Relaxed structures: Y3AlO

In Y3AlO, one Y atom in 24 was replaced by La, Lu or Ta. All runs used one cell of 40 atoms, in which the atoms and the lattice relaxed.

Y3AlO (Pm-3m), relaxed in BEEF-vdW (VASP):
{"group": "Pm-3m", "cell": {"a": 4.736}, "sites": [["Al", "1a", 0, 0, 0], ["O", "1b", 0.5, 0.5, 0.5], ["Y", "3c", 0, 0.5, 0.5]]}

Y3AlO (Pm-3m), relaxed in r2SCAN+D3(BJ)-ATM (our DFT code):
{"group": "Pm-3m", "cell": {"a": 4.702}, "sites": [["Al", "1a", 0, 0, 0], ["O", "1b", 0.5, 0.5, 0.5], ["Y", "3c", 0, 0.5, 0.5]]}

Y3AlO (Pm-3m), relaxed in HSE06 (our DFT code):
{"group": "Pm-3m", "cell": {"a": 4.712}, "sites": [["Al", "1a", 0, 0, 0], ["O", "1b", 0.5, 0.5, 0.5], ["Y", "3c", 0, 0.5, 0.5]]}

La substituting for Y in Y3AlO (Pm-3m), 1 in 24, relaxed in r2SCAN (our DFT code):
{"group": "P4/mmm", "cell": {"a": 9.443, "c": 9.516}, "sites": [["Al", "4j", 0.2532, 0.2532, 0], ["Al", "4k", 0.2511, 0.2511, 0.5], ["La", "1a", 0, 0, 0], ["O", "2g", 0, 0, 0.2637], ["O", "2h", 0.5, 0.5, 0.251], ["O", "4i", 0, 0.5, 0.2494], ["Y", "1b", 0, 0, 0.5], ["Y", "1c", 0.5, 0.5, 0], ["Y", "1d", 0.5, 0.5, 0.5], ["Y", "2e", 0, 0.5, 0.5], ["Y", "2f", 0, 0.5, 0], ["Y", "8s", 0, 0.2502, 0.2501], ["Y", "8t", 0.2501, 0.5, 0.2504]]}

La substituting for Y in Y3AlO (Pm-3m), 1 in 24, relaxed in PBEsol (our DFT code):
{"group": "P4/mmm", "cell": {"a": 9.352, "c": 9.421}, "sites": [["Al", "4j", 0.2532, 0.2532, 0], ["Al", "4k", 0.251, 0.251, 0.5], ["La", "1a", 0, 0, 0], ["O", "2g", 0, 0, 0.2618], ["O", "2h", 0.5, 0.5, 0.2508], ["O", "4i", 0, 0.5, 0.2494], ["Y", "1b", 0, 0, 0.5], ["Y", "1c", 0.5, 0.5, 0], ["Y", "1d", 0.5, 0.5, 0.5], ["Y", "2e", 0, 0.5, 0.5], ["Y", "2f", 0, 0.5, 0], ["Y", "8s", 0, 0.2503, 0.2506], ["Y", "8t", 0.2501, 0.5, 0.2503]]}

La substituting for Y in Y3AlO (Pm-3m), 1 in 24, relaxed in BEEF-vdW (VASP):
{"group": "P4/mmm", "cell": {"a": 9.478, "c": 9.547}, "sites": [["Al", "4j", 0.2534, 0.2534, 0], ["Al", "4k", 0.2511, 0.2511, 0.5], ["La", "1a", 0, 0, 0], ["O", "2g", 0, 0, 0.2625], ["O", "2h", 0.5, 0.5, 0.2509], ["O", "4i", 0, 0.5, 0.2493], ["Y", "1b", 0, 0, 0.5], ["Y", "1c", 0.5, 0.5, 0], ["Y", "1d", 0.5, 0.5, 0.5], ["Y", "2e", 0, 0.5, 0.5], ["Y", "2f", 0, 0.5, 0], ["Y", "8s", 0, 0.2505, 0.251], ["Y", "8t", 0.2502, 0.5, 0.2504]]}

La substituting for Y in Y3AlO (Pm-3m), 1 in 24, relaxed in HSE06 (our DFT code):
{"group": "P4/mmm", "cell": {"a": 9.426, "c": 9.508}, "sites": [["Al", "4j", 0.2532, 0.2532, 0], ["Al", "4k", 0.2513, 0.2513, 0.5], ["La", "1a", 0, 0, 0], ["O", "2g", 0, 0, 0.2647], ["O", "2h", 0.5, 0.5, 0.2514], ["O", "4i", 0, 0.5, 0.2495], ["Y", "1b", 0, 0, 0.5], ["Y", "1c", 0.5, 0.5, 0], ["Y", "1d", 0.5, 0.5, 0.5], ["Y", "2e", 0, 0.5, 0.5], ["Y", "2f", 0, 0.5, 0], ["Y", "8s", 0, 0.2501, 0.2499], ["Y", "8t", 0.25, 0.5, 0.2504]]}

Lu substituting for Y in Y3AlO (Pm-3m), 1 in 24, relaxed in r2SCAN (our DFT code):
{"group": "P4/mmm", "cell": {"a": 9.437, "c": 9.404}, "sites": [["Al", "4j", 0.2489, 0.2489, 0], ["Al", "4k", 0.2495, 0.2495, 0.5], ["Lu", "1a", 0, 0, 0], ["O", "2g", 0, 0, 0.2437], ["O", "2h", 0.5, 0.5, 0.2496], ["O", "4i", 0, 0.5, 0.2503], ["Y", "1b", 0, 0, 0.5], ["Y", "1c", 0.5, 0.5, 0], ["Y", "1d", 0.5, 0.5, 0.5], ["Y", "2e", 0, 0.5, 0.5], ["Y", "2f", 0, 0.5, 0], ["Y", "8s", 0, 0.2497, 0.2486], ["Y", "8t", 0.2499, 0.5, 0.2497]]}

Lu substituting for Y in Y3AlO (Pm-3m), 1 in 24, relaxed in PBEsol (our DFT code):
{"group": "P4/mmm", "cell": {"a": 9.348, "c": 9.317}, "sites": [["Al", "4j", 0.249, 0.249, 0], ["Al", "4k", 0.2495, 0.2495, 0.5], ["Lu", "1a", 0, 0, 0], ["O", "2g", 0, 0, 0.2448], ["O", "2h", 0.5, 0.5, 0.2497], ["O", "4i", 0, 0.5, 0.2502], ["Y", "1b", 0, 0, 0.5], ["Y", "1c", 0.5, 0.5, 0], ["Y", "1d", 0.5, 0.5, 0.5], ["Y", "2e", 0, 0.5, 0.5], ["Y", "2f", 0, 0.5, 0], ["Y", "8s", 0, 0.2498, 0.2486], ["Y", "8t", 0.2499, 0.5, 0.2498]]}

Lu substituting for Y in Y3AlO (Pm-3m), 1 in 24, relaxed in BEEF-vdW (VASP):
{"group": "P4/mmm", "cell": {"a": 9.473, "c": 9.442}, "sites": [["Al", "4j", 0.2492, 0.2492, 0], ["Al", "4k", 0.2495, 0.2495, 0.5], ["Lu", "1a", 0, 0, 0], ["O", "2g", 0, 0, 0.2446], ["O", "2h", 0.5, 0.5, 0.2496], ["O", "4i", 0, 0.5, 0.2502], ["Y", "1b", 0, 0, 0.5], ["Y", "1c", 0.5, 0.5, 0], ["Y", "1d", 0.5, 0.5, 0.5], ["Y", "2e", 0, 0.5, 0.5], ["Y", "2f", 0, 0.5, 0], ["Y", "8s", 0, 0.2499, 0.2489], ["Y", "8t", 0.2499, 0.5, 0.2497]]}

Lu substituting for Y in Y3AlO (Pm-3m), 1 in 24, relaxed in HSE06 (our DFT code):
{"group": "P4/mmm", "cell": {"a": 9.424, "c": 9.397}, "sites": [["Al", "4j", 0.2493, 0.2493, 0], ["Al", "4k", 0.2495, 0.2495, 0.5], ["Lu", "1a", 0, 0, 0], ["O", "2g", 0, 0, 0.2443], ["O", "2h", 0.5, 0.5, 0.2495], ["O", "4i", 0, 0.5, 0.2503], ["Y", "1b", 0, 0, 0.5], ["Y", "1c", 0.5, 0.5, 0], ["Y", "1d", 0.5, 0.5, 0.5], ["Y", "2e", 0, 0.5, 0.5], ["Y", "2f", 0, 0.5, 0], ["Y", "8s", 0, 0.2499, 0.249], ["Y", "8t", 0.2499, 0.5, 0.2497]]}

Ta substituting for Y in Y3AlO (Pm-3m), 1 in 24, relaxed in r2SCAN (our DFT code):
{"group": "P4/mmm", "cell": {"a": 9.462, "c": 9.288}, "sites": [["Al", "4j", 0.2477, 0.2477, 0], ["Al", "4k", 0.2491, 0.2491, 0.5], ["O", "2g", 0, 0, 0.2486], ["O", "2h", 0.5, 0.5, 0.2496], ["O", "4i", 0, 0.5, 0.2512], ["Ta", "1a", 0, 0, 0], ["Y", "1b", 0, 0, 0.5], ["Y", "1c", 0.5, 0.5, 0], ["Y", "1d", 0.5, 0.5, 0.5], ["Y", "2e", 0, 0.5, 0.5], ["Y", "2f", 0, 0.5, 0], ["Y", "8s", 0, 0.2461, 0.2344], ["Y", "8t", 0.2493, 0.5, 0.248]]}

Ta substituting for Y in Y3AlO (Pm-3m), 1 in 24, relaxed in PBEsol (our DFT code):
{"group": "P4/mmm", "cell": {"a": 9.358, "c": 9.214}, "sites": [["Al", "4j", 0.247, 0.247, 0], ["Al", "4k", 0.2488, 0.2488, 0.5], ["O", "2g", 0, 0, 0.2442], ["O", "2h", 0.5, 0.5, 0.2496], ["O", "4i", 0, 0.5, 0.2511], ["Ta", "1a", 0, 0, 0], ["Y", "1b", 0, 0, 0.5], ["Y", "1c", 0.5, 0.5, 0], ["Y", "1d", 0.5, 0.5, 0.5], ["Y", "2e", 0, 0.5, 0.5], ["Y", "2f", 0, 0.5, 0], ["Y", "8s", 0, 0.2468, 0.2372], ["Y", "8t", 0.2495, 0.5, 0.2485]]}

Ta substituting for Y in Y3AlO (Pm-3m), 1 in 24, relaxed in BEEF-vdW (VASP):
{"group": "P4/mmm", "cell": {"a": 9.491, "c": 9.329}, "sites": [["Al", "4j", 0.2477, 0.2477, 0], ["Al", "4k", 0.2489, 0.2489, 0.5], ["O", "2g", 0, 0, 0.2475], ["O", "2h", 0.5, 0.5, 0.2498], ["O", "4i", 0, 0.5, 0.2514], ["Ta", "1a", 0, 0, 0], ["Y", "1b", 0, 0, 0.5], ["Y", "1c", 0.5, 0.5, 0], ["Y", "1d", 0.5, 0.5, 0.5], ["Y", "2e", 0, 0.5, 0.5], ["Y", "2f", 0, 0.5, 0], ["Y", "8s", 0, 0.2465, 0.2356], ["Y", "8t", 0.2494, 0.5, 0.2482]]}

Ta substituting for Y in Y3AlO (Pm-3m), 1 in 24, relaxed in r2SCAN+D3(BJ)-ATM (our DFT code):
{"group": "P4/mmm", "cell": {"a": 9.424, "c": 9.265}, "sites": [["Al", "4j", 0.2475, 0.2475, 0], ["Al", "4k", 0.2491, 0.2491, 0.5], ["O", "2g", 0, 0, 0.2486], ["O", "2h", 0.5, 0.5, 0.2495], ["O", "4i", 0, 0.5, 0.2513], ["Ta", "1a", 0, 0, 0], ["Y", "1b", 0, 0, 0.5], ["Y", "1c", 0.5, 0.5, 0], ["Y", "1d", 0.5, 0.5, 0.5], ["Y", "2e", 0, 0.5, 0.5], ["Y", "2f", 0, 0.5, 0], ["Y", "8s", 0, 0.2463, 0.235], ["Y", "8t", 0.2493, 0.5, 0.2481]]}

Ta substituting for Y in Y3AlO (Pm-3m), 1 in 24, relaxed in HSE06 (our DFT code):
{"group": "P4/mmm", "cell": {"a": 9.463, "c": 9.26}, "sites": [["Al", "4j", 0.2479, 0.2479, 0], ["Al", "4k", 0.2495, 0.2495, 0.5], ["O", "2g", 0, 0, 0.2509], ["O", "2h", 0.5, 0.5, 0.2494], ["O", "4i", 0, 0.5, 0.2512], ["Ta", "1a", 0, 0, 0], ["Y", "1b", 0, 0, 0.5], ["Y", "1c", 0.5, 0.5, 0], ["Y", "1d", 0.5, 0.5, 0.5], ["Y", "2e", 0, 0.5, 0.5], ["Y", "2f", 0, 0.5, 0], ["Y", "8s", 0, 0.2455, 0.2329], ["Y", "8t", 0.2492, 0.5, 0.2476]]}
